Relaxed structures from a DFT study of Mg on Mo's site at the stacking fault on (110) in MoSi2 (I4/mmm)

They can include metastable forms and reference structures, such as a clean host or a free molecule. Learned potentials proposed many of the starting structures, and made any amorphous part.

A guest at one site (MgMo43Si88), relaxed in r2SCAN:
132
Lattice="9.035 0 0 4.4965 7.8366 0 -2.2587 0 24.8242" pbc="T T T"
Si 1.115 0.646 1.175
Si 5.632 0.646 1.175
Mo 3.383 1.959 1.174
Mo 7.9 1.959 1.173
Si 5.651 3.273 1.175
Si 10.168 3.272 1.175
Si 3.363 4.564 1.175
Si 7.88 4.564 1.176
Mo 5.631 5.877 1.174
Mo 10.148 5.877 1.174
Si 7.899 7.191 1.175
Si 12.416 7.191 1.176
Mo 0 0 3.437
Si 2.27 1.314 3.439
Si 6.786 1.313 3.438
Si 4.496 2.604 3.439
Si 9.015 2.605 3.438
Mo 2.247 3.92 3.438
Mo 6.766 3.918 3.437
Si 4.516 5.231 3.438
Si 9.034 5.232 3.439
Si 6.746 6.523 3.438
Si 11.263 6.523 3.439
Mo 9.015 7.835 3.438
Si 1.112 0.644 5.703
Si 5.632 0.645 5.701
Mo 3.383 1.959 5.701
Mo 7.9 1.959 5.697
Si 5.654 3.274 5.703
Si 10.169 3.273 5.701
Si 3.364 4.561 5.696
Si 7.881 4.563 5.704
Mo 5.631 5.877 5.698
Mo 10.149 5.877 5.711
Si 7.899 7.193 5.696
Si 12.416 7.191 5.704
Mo 4.531 0.003 7.975
Si 2.244 1.304 7.959
Si 6.795 1.31 7.96
Si 4.521 2.614 7.957
Si 9.005 2.608 7.96
Mo 2.235 3.915 7.975
Mo 6.772 3.924 7.952
Si 4.512 5.23 7.955
Si 9.025 5.225 7.965
Si 6.751 6.525 7.955
Si 11.272 6.529 7.965
Mo 4.49 7.831 7.951
Si 1.157 0.618 10.226
Si 5.712 0.606 10.212
Mg 3.383 1.959 10.205
Mo 7.9 1.959 10.227
Si 1.053 3.312 10.212
Si 5.61 3.301 10.227
Si 3.41 4.564 10.204
Si 7.888 4.581 10.214
Mo 5.631 5.878 10.213
Mo 10.149 5.878 10.221
Si 3.374 7.174 10.213
Si 7.854 7.193 10.206
Si 3.392 0.632 12.436
Si 7.931 0.628 12.428
Mo 1.131 1.95 12.425
Mo 5.635 1.968 12.426
Si 3.374 3.284 12.439
Si 7.87 3.29 12.427
Si 5.654 4.558 12.439
Si 10.166 4.566 12.441
Si 5.608 7.197 12.439
Si 10.131 7.189 12.442
Mo 3.367 5.886 12.451
Mo 7.895 5.868 12.452
Mo 2.253 0.005 14.675
Mo 6.778 -0.001 14.679
Si 0.003 1.32 14.681
Si 4.532 1.309 14.679
Si 2.233 2.609 14.679
Si 6.763 2.599 14.681
Mo 4.513 3.914 14.675
Mo 9.023 3.919 14.678
Si 2.261 5.229 14.686
Si 6.777 5.23 14.687
Si 4.485 6.526 14.687
Si 9.001 6.526 14.687
Si -1.146 0.644 16.946
Si 3.371 0.645 16.946
Mo 1.125 1.958 16.941
Mo 5.641 1.96 16.942
Si 3.395 3.273 16.945
Si 7.911 3.275 16.946
Si 1.103 4.563 16.948
Si 5.62 4.564 16.949
Mo 3.372 5.877 16.945
Mo 7.89 5.878 16.945
Si 5.642 7.192 16.949
Si 10.159 7.192 16.948
Mo 2.259 0 19.209
Mo 6.776 0 19.208
Si 0.01 1.314 19.208
Si 4.527 1.314 19.208
Si 2.238 2.604 19.209
Si 6.756 2.604 19.208
Mo 4.507 3.918 19.209
Mo 9.024 3.918 19.207
Si 2.258 5.232 19.21
Si 6.776 5.232 19.211
Si 4.487 6.523 19.211
Si 9.004 6.523 19.21
Si -1.144 0.646 21.473
Si 3.373 0.646 21.473
Mo 1.124 1.959 21.471
Mo 5.642 1.959 21.472
Si 3.392 3.273 21.473
Si 7.91 3.273 21.473
Si 1.104 4.564 21.473
Si 5.622 4.564 21.473
Mo 3.372 5.878 21.472
Mo 7.89 5.878 21.472
Si 5.641 7.191 21.473
Si 10.158 7.191 21.473
Mo 2.259 0 23.735
Mo 6.776 0 23.735
Si 0.01 1.314 23.736
Si 4.527 1.314 23.736
Si 2.238 2.605 23.736
Si 6.756 2.605 23.736
Mo 4.507 3.918 23.735
Mo 9.024 3.918 23.734
Si 2.257 5.232 23.736
Si 6.775 5.232 23.737
Si 4.487 6.523 23.736
Si 9.004 6.523 23.737

A guest at one site (MgMo43Si88), relaxed in r2SCAN:
132
Lattice="9.035 0 0 4.4965 7.8366 0 -2.2587 0 24.8242" pbc="T T T"
Si 1.116 0.646 1.154
Si 5.631 0.646 1.163
Mo 3.385 1.96 1.172
Mo 7.898 1.963 1.176
Si 5.652 3.273 1.166
Si 10.169 3.274 1.163
Si 3.363 4.563 1.163
Si 7.88 4.564 1.166
Mo 5.633 5.874 1.176
Mo 10.147 5.877 1.172
Si 7.9 7.191 1.163
Si 12.416 7.19 1.154
Mo 0 0 3.416
Mo 4.517 0 3.437
Si 2.274 1.318 3.414
Si 6.783 1.311 3.422
Si 4.496 2.605 3.431
Si 9.018 2.607 3.421
Mo 2.248 3.919 3.435
Si 4.513 5.231 3.421
Si 9.035 5.233 3.431
Si 6.748 6.526 3.422
Si 11.257 6.52 3.414
Mo 6.765 3.918 3.467
Si 1.125 0.655 5.608
Si 12.406 7.182 5.609
Si 5.632 0.644 5.69
Mo 7.908 1.949 5.712
Mo 3.381 1.957 5.7
Si 5.643 3.267 5.702
Si 10.17 3.272 5.688
Si 3.361 4.565 5.688
Si 7.888 4.57 5.702
Mo 5.622 5.888 5.712
Mo 10.15 5.881 5.7
Si 7.899 7.193 5.689
Mg 0 0 7.945
Mo 4.518 0 7.988
Si 2.292 1.323 7.969
Si 6.745 1.346 7.964
Si 4.485 2.605 7.966
Si 9.005 2.662 7.966
Mo 2.248 3.919 7.968
Mo 6.766 3.919 7.987
Si 4.526 5.176 7.966
Si 9.047 5.232 7.966
Si 6.787 6.491 7.964
Si 11.24 6.513 7.968
Si 5.668 0.646 10.225
Mo 3.377 1.957 10.233
Mo 7.929 1.953 10.213
Si 1.112 3.264 10.231
Si 5.602 3.276 10.221
Si 3.386 4.572 10.231
Si 7.931 4.561 10.221
Mo 5.603 5.884 10.212
Mo 10.156 5.88 10.234
Si 7.864 7.191 10.225
Si 1.135 0.66 10.283
Si 3.362 7.176 10.282
Si 3.405 0.643 12.444
Mo 1.119 1.967 12.448
Mo 5.641 1.959 12.429
Si 3.362 3.275 12.449
Si 7.874 3.271 12.443
Si 5.657 4.565 12.442
Si 10.17 4.561 12.449
Mo 3.377 5.869 12.448
Mo 7.89 5.877 12.43
Si 10.126 7.193 12.445
Si 7.917 0.652 12.457
Si 5.614 7.184 12.457
Mo 2.261 0 14.675
Mo 6.773 -0.001 14.675
Si 0.012 1.31 14.698
Si 4.529 1.313 14.692
Si 2.238 2.607 14.696
Si 6.751 2.607 14.691
Mo 4.508 3.918 14.674
Mo 9.022 3.918 14.674
Si 2.258 5.229 14.696
Si 6.779 5.229 14.691
Si 4.483 6.525 14.698
Si 9.002 6.523 14.691
Mo 1.124 1.959 16.943
Mo 5.642 1.959 16.942
Mo 3.372 5.877 16.942
Mo 7.89 5.877 16.943
Si -1.147 0.644 16.954
Si 3.372 0.644 16.954
Si 3.396 3.274 16.953
Si 7.912 3.274 16.952
Si 1.101 4.562 16.953
Si 5.619 4.562 16.953
Si 5.644 7.192 16.954
Si 10.16 7.192 16.954
Mo 2.259 0 19.207
Mo 6.776 0 19.206
Si 0.011 1.314 19.211
Si 4.529 1.314 19.211
Si 2.238 2.604 19.212
Si 6.755 2.604 19.211
Mo 4.507 3.918 19.206
Mo 9.025 3.918 19.207
Si 2.259 5.232 19.212
Si 6.776 5.232 19.211
Si 4.486 6.522 19.212
Si 9.003 6.522 19.211
Si -1.144 0.645 21.469
Si 3.373 0.645 21.47
Mo 1.124 1.959 21.471
Mo 5.642 1.959 21.47
Si 3.393 3.273 21.471
Si 7.91 3.273 21.47
Si 1.104 4.564 21.47
Si 5.621 4.563 21.47
Mo 3.372 5.878 21.47
Mo 7.889 5.877 21.47
Si 5.641 7.191 21.47
Si 10.158 7.191 21.47
Mo 2.259 0 23.733
Mo 6.776 0 23.733
Si 0.011 1.314 23.728
Si 4.527 1.314 23.728
Si 2.239 2.605 23.729
Si 6.755 2.605 23.729
Mo 4.507 3.918 23.735
Mo 9.024 3.918 23.734
Si 2.259 5.232 23.728
Si 6.775 5.232 23.729
Si 4.487 6.522 23.729
Si 9.003 6.522 23.728

A guest at one site (MgMo43Si88), relaxed in r2SCAN:
132
Lattice="9.035 0 0 4.4965 7.8366 0 -2.2587 0 24.8242" pbc="T T T"
Si 1.11 0.642 1.151
Si 5.635 0.649 1.158
Mo 3.383 1.959 1.153
Mo 7.901 1.959 1.173
Si 5.656 3.276 1.151
Si 10.165 3.27 1.158
Si 3.367 4.565 1.158
Si 7.88 4.564 1.167
Mo 5.631 5.878 1.173
Mo 10.149 5.878 1.205
Si 7.895 7.19 1.158
Si 12.417 7.191 1.167
Si 2.257 1.307 3.346
Si 4.509 2.611 3.346
Mo 0.005 0.003 3.437
Si 6.783 1.316 3.427
Si 9.018 2.602 3.427
Mo 6.76 3.915 3.437
Si 4.518 5.228 3.428
Si 9.024 5.226 3.439
Si 6.744 6.527 3.427
Si 11.273 6.529 3.438
Mo 4.51 0.011 3.453
Mo 2.255 3.907 3.453
Si 1.081 0.627 5.707
Si 5.676 0.6 5.702
Mg 3.383 1.959 5.695
Mo 7.9 1.959 5.71
Si 5.685 3.292 5.707
Si 10.125 3.318 5.702
Si 3.345 4.627 5.704
Si 7.87 4.558 5.701
Mo 5.631 5.878 5.709
Mo 10.148 5.878 5.711
Si 7.917 7.128 5.704
Si 12.427 7.197 5.701
Mo 0.001 0 7.984
Mo 4.509 0.01 7.971
Si 2.264 1.306 8.041
Si 6.785 1.313 7.976
Si 4.503 2.612 8.041
Si 9.017 2.605 7.976
Mo 2.257 3.909 7.971
Mo 6.766 3.918 7.984
Si 4.519 5.226 7.978
Si 9.025 5.225 7.968
Si 6.744 6.529 7.977
Si 11.273 6.53 7.968
Si 1.134 0.644 10.237
Si 5.666 0.649 10.23
Mo 3.383 1.959 10.243
Mo 7.9 1.959 10.221
Si 1.1 3.27 10.229
Si 5.632 3.275 10.237
Si 3.397 4.567 10.23
Si 7.906 4.564 10.223
Mo 5.631 5.878 10.227
Mo 10.149 5.878 10.192
Si 3.356 7.19 10.223
Si 7.865 7.188 10.23
Si 3.405 0.645 12.447
Si 7.918 0.647 12.441
Mo 1.122 1.962 12.432
Mo 5.644 1.956 12.433
Si 3.36 3.273 12.448
Si 7.882 3.271 12.441
Si 5.652 4.565 12.445
Si 10.166 4.571 12.439
Mo 3.367 5.88 12.43
Mo 7.895 5.875 12.43
Si 5.61 7.19 12.446
Si 10.131 7.184 12.44
Mo 2.258 -0.001 14.671
Si 0.011 1.312 14.689
Si 4.53 1.311 14.689
Si 2.235 2.606 14.689
Si 6.754 2.606 14.688
Mo 4.507 3.919 14.671
Mo 9.024 3.918 14.673
Si 2.26 5.23 14.689
Si 6.778 5.23 14.69
Si 4.483 6.525 14.689
Si 9.002 6.524 14.689
Mo 11.272 7.836 14.673
Si -1.147 0.644 16.948
Si 3.37 0.644 16.949
Mo 1.124 1.958 16.939
Mo 5.641 1.959 16.94
Si 3.395 3.274 16.948
Si 7.913 3.275 16.948
Si 1.101 4.562 16.949
Si 5.619 4.562 16.949
Mo 3.373 5.877 16.94
Mo 7.889 5.878 16.939
Si 5.644 7.193 16.949
Si 10.161 7.193 16.948
Mo 2.259 0 19.205
Mo 6.776 0 19.205
Si 0.011 1.314 19.206
Si 4.528 1.314 19.207
Si 2.238 2.604 19.206
Si 6.755 2.604 19.207
Mo 4.508 3.919 19.205
Mo 9.025 3.918 19.205
Si 2.259 5.233 19.207
Si 6.777 5.233 19.207
Si 4.486 6.522 19.207
Si 9.003 6.522 19.207
Si -1.145 0.645 21.464
Si 3.373 0.645 21.465
Mo 1.124 1.959 21.469
Mo 5.641 1.959 21.47
Si 3.394 3.273 21.464
Si 7.91 3.274 21.466
Si 1.103 4.564 21.465
Si 5.622 4.564 21.466
Mo 3.372 5.877 21.47
Mo 7.89 5.877 21.471
Si 5.642 7.191 21.466
Si 10.158 7.191 21.466
Si 0.009 1.313 23.715
Si 4.528 1.313 23.724
Si 2.24 2.605 23.715
Si 6.755 2.605 23.724
Mo 4.509 3.919 23.734
Mo 9.022 3.922 23.737
Si 2.258 5.233 23.725
Si 6.776 5.233 23.728
Si 4.487 6.522 23.725
Si 9.003 6.522 23.728
Mo 6.757 7.833 23.737
Mo 11.271 7.836 23.734

A guest at one site (MgMo43Si88), relaxed in r2SCAN:
132
Lattice="9.035 0 0 4.4965 7.8366 0 -2.2587 0 24.8242" pbc="T T T"
Si 1.083 0.627 1.175
Si 5.678 0.601 1.175
Mg 3.383 1.959 1.171
Mo 7.901 1.959 1.176
Si 5.683 3.291 1.176
Si 10.123 3.317 1.175
Si 3.347 4.625 1.175
Si 7.874 4.56 1.174
Mo 5.631 5.877 1.176
Mo 10.149 5.877 1.178
Si 7.915 7.129 1.175
Si 12.424 7.195 1.175
Mo 0.004 0.002 3.448
Mo 4.512 0.01 3.435
Si 9.018 2.601 3.45
Mo 2.254 3.908 3.435
Mo 6.761 3.915 3.448
Si 4.518 5.227 3.45
Si 9.025 5.226 3.439
Si 6.744 6.527 3.45
Si 11.273 6.528 3.439
Si 2.259 1.308 3.523
Si 6.782 1.317 3.45
Si 4.507 2.61 3.523
Si 1.107 0.641 5.724
Si 5.633 0.647 5.717
Mo 3.383 1.959 5.73
Mo 7.9 1.959 5.712
Si 5.659 3.277 5.724
Si 10.168 3.271 5.717
Si 3.365 4.563 5.717
Si 7.877 4.562 5.709
Mo 5.631 5.877 5.712
Mo 10.149 5.878 5.683
Si 7.897 7.191 5.717
Si 12.42 7.193 5.708
Mo -0.001 0 7.979
Si 2.27 1.311 7.984
Si 6.789 1.311 7.975
Si 4.497 2.608 7.984
Si 9.012 2.608 7.975
Mo 2.246 3.922 7.975
Mo 6.767 3.919 7.979
Si 4.519 5.231 7.975
Si 9.037 5.231 7.972
Si 6.744 6.524 7.975
Si 11.261 6.525 7.972
Mo 9.016 7.833 7.976
Si 1.142 0.646 10.223
Si 5.661 0.647 10.222
Mo 3.383 1.959 10.22
Mo 7.9 1.959 10.219
Si 1.105 3.271 10.222
Si 5.624 3.272 10.224
Si 3.391 4.566 10.222
Si 7.91 4.566 10.221
Mo 5.631 5.877 10.22
Mo 10.149 5.878 10.218
Si 3.353 7.189 10.222
Si 7.871 7.189 10.222
Si 3.402 0.647 12.435
Si 7.919 0.648 12.434
Mo 1.124 1.959 12.429
Mo 5.641 1.959 12.43
Si 3.363 3.27 12.435
Si 7.881 3.271 12.434
Si 5.65 4.566 12.435
Si 10.167 4.566 12.434
Mo 3.372 5.878 12.43
Mo 7.889 5.878 12.429
Si 5.612 7.189 12.435
Si 10.129 7.189 12.434
Mo 2.258 0 14.67
Mo 6.775 -0.001 14.67
Si 0.012 1.312 14.68
Si 4.529 1.311 14.681
Si 2.235 2.606 14.68
Si 6.753 2.607 14.681
Mo 4.506 3.918 14.671
Mo 9.024 3.918 14.67
Si 2.26 5.23 14.681
Si 6.778 5.23 14.681
Si 4.484 6.525 14.681
Si 9.001 6.524 14.681
Si -1.148 0.644 16.938
Si 3.37 0.643 16.94
Mo 1.124 1.959 16.937
Mo 5.642 1.959 16.938
Si 3.396 3.275 16.938
Si 7.913 3.275 16.939
Si 1.101 4.562 16.94
Si 5.619 4.563 16.94
Mo 3.372 5.877 16.938
Mo 7.89 5.877 16.939
Si 5.644 7.193 16.939
Si 10.16 7.192 16.94
Mo 6.775 0 19.203
Si 0.01 1.314 19.189
Si 4.529 1.314 19.198
Si 2.239 2.605 19.189
Si 6.755 2.605 19.198
Mo 4.509 3.92 19.203
Mo 9.023 3.922 19.206
Si 2.259 5.234 19.198
Si 6.777 5.233 19.201
Si 4.486 6.522 19.198
Si 9.003 6.522 19.201
Mo 6.757 7.833 19.206
Si -1.149 0.643 21.448
Mo 1.124 1.959 21.447
Si 3.398 3.276 21.448
Si 3.376 0.649 21.456
Mo 5.641 1.959 21.467
Si 7.907 3.27 21.456
Si 1.108 4.565 21.456
Si 5.621 4.564 21.465
Mo 3.372 5.878 21.467
Mo 7.89 5.878 21.498
Si 5.636 7.19 21.456
Si 10.159 7.192 21.465
Si -0.001 1.307 23.645
Si 2.249 2.611 23.645
Mo 2.252 0.011 23.745
Mo 6.781 0.003 23.73
Si 4.523 1.317 23.724
Si 6.76 2.602 23.724
Mo 4.502 3.915 23.73
Mo 9.031 3.907 23.745
Si 2.258 5.227 23.724
Si 6.765 5.226 23.736
Si 4.487 6.528 23.724
Si 9.015 6.529 23.736

A guest at one site (MgMo43Si88), relaxed in r2SCAN:
132
Lattice="9.035 0 0 4.4965 7.8366 0 -2.2587 0 24.8242" pbc="T T T"
Si 1.119 0.642 1.186
Mo 3.389 1.948 1.168
Mo 7.896 1.956 1.182
Si 5.652 3.268 1.187
Si 10.158 3.267 1.175
Si 3.373 4.57 1.175
Si 7.88 4.569 1.186
Mo 5.636 5.88 1.182
Mo 10.142 5.888 1.168
Si 12.413 7.194 1.187
Si 5.643 0.651 1.262
Si 7.889 7.185 1.262
Mo 0 0 3.446
Si 9.013 2.604 3.445
Mo 2.248 3.918 3.416
Mo 6.766 3.918 3.446
Si 4.518 5.233 3.445
Mo 4.517 0 3.465
Si 2.266 1.311 3.454
Si 6.792 1.317 3.462
Si 4.501 2.605 3.454
Si 9.031 5.231 3.454
Si 6.74 6.519 3.461
Si 11.265 6.525 3.454
Si 1.112 0.645 5.712
Si 5.63 0.644 5.721
Mo 3.381 1.963 5.708
Mo 7.902 1.96 5.711
Si 5.654 3.275 5.712
Si 10.172 3.275 5.709
Si 3.36 4.562 5.709
Si 7.878 4.562 5.712
Mo 5.63 5.877 5.711
Mo 10.151 5.874 5.708
Si 7.901 7.192 5.721
Si 12.42 7.192 5.712
Mo 0.001 0 7.978
Mo 4.518 0 7.978
Si 2.271 1.313 7.971
Si 6.79 1.312 7.972
Si 4.495 2.607 7.971
Si 9.013 2.607 7.971
Mo 2.248 3.918 7.976
Mo 6.766 3.919 7.978
Si 4.519 5.23 7.971
Si 9.037 5.23 7.971
Si 6.743 6.525 7.972
Si 11.261 6.525 7.971
Si 1.143 0.648 10.217
Si 5.661 0.647 10.218
Mo 3.383 1.959 10.219
Mo 7.901 1.959 10.218
Si 1.105 3.271 10.217
Si 5.622 3.271 10.217
Si 3.391 4.566 10.217
Si 7.909 4.566 10.217
Mo 5.631 5.877 10.218
Mo 10.149 5.878 10.219
Si 3.353 7.189 10.217
Si 7.871 7.189 10.218
Si 3.402 0.648 12.429
Si 7.919 0.648 12.43
Mo 1.124 1.959 12.428
Mo 5.642 1.959 12.429
Si 3.363 3.271 12.43
Si 7.882 3.271 12.43
Si 5.65 4.566 12.43
Si 10.167 4.565 12.43
Mo 3.372 5.877 12.429
Mo 7.89 5.877 12.428
Si 5.612 7.189 12.429
Si 10.129 7.189 12.43
Mo 2.258 0 14.669
Mo 6.776 0 14.67
Si 0.012 1.312 14.676
Si 4.53 1.312 14.675
Si 2.235 2.607 14.676
Si 6.754 2.607 14.676
Mo 4.506 3.918 14.67
Mo 9.024 3.918 14.671
Si 2.259 5.229 14.676
Si 6.778 5.229 14.676
Si 4.483 6.524 14.675
Si 9.001 6.524 14.676
Si -1.148 0.644 16.935
Si 3.371 0.644 16.926
Mo 1.122 1.962 16.939
Mo 5.643 1.96 16.937
Si 3.395 3.275 16.935
Si 7.913 3.275 16.938
Si 1.101 4.562 16.939
Si 5.619 4.562 16.935
Mo 3.371 5.877 16.937
Mo 7.892 5.874 16.939
Si 5.642 7.192 16.926
Si 10.161 7.192 16.935
Mo 2.259 0 19.182
Mo 6.776 0 19.201
Si 0.007 1.311 19.193
Si 4.533 1.317 19.186
Si 2.242 2.605 19.193
Si 6.755 2.604 19.202
Mo 4.507 3.919 19.201
Mo 9.024 3.919 19.231
Si 2.259 5.233 19.202
Si 6.772 5.231 19.193
Si 4.481 6.52 19.186
Si 9.007 6.526 19.193
Si 3.384 0.652 21.385
Si 5.63 7.185 21.385
Si -1.14 0.643 21.46
Mo 1.13 1.948 21.479
Mo 5.637 1.957 21.465
Si 3.393 3.268 21.461
Si 7.9 3.267 21.472
Si 1.114 4.57 21.472
Si 5.621 4.569 21.46
Mo 3.377 5.88 21.465
Mo 7.883 5.889 21.479
Si 10.154 7.194 21.461
Mg 2.259 0 23.736
Mo 6.776 0 23.736
Si 4.56 1.332 23.736
Si -0.036 1.358 23.736
Si 6.75 2.601 23.736
Si 2.223 2.666 23.736
Mo 4.507 3.918 23.736
Mo 9.024 3.918 23.736
Si 2.264 5.236 23.736
Si 6.791 5.17 23.736
Si 4.454 6.504 23.736
Si 9.05 6.478 23.736
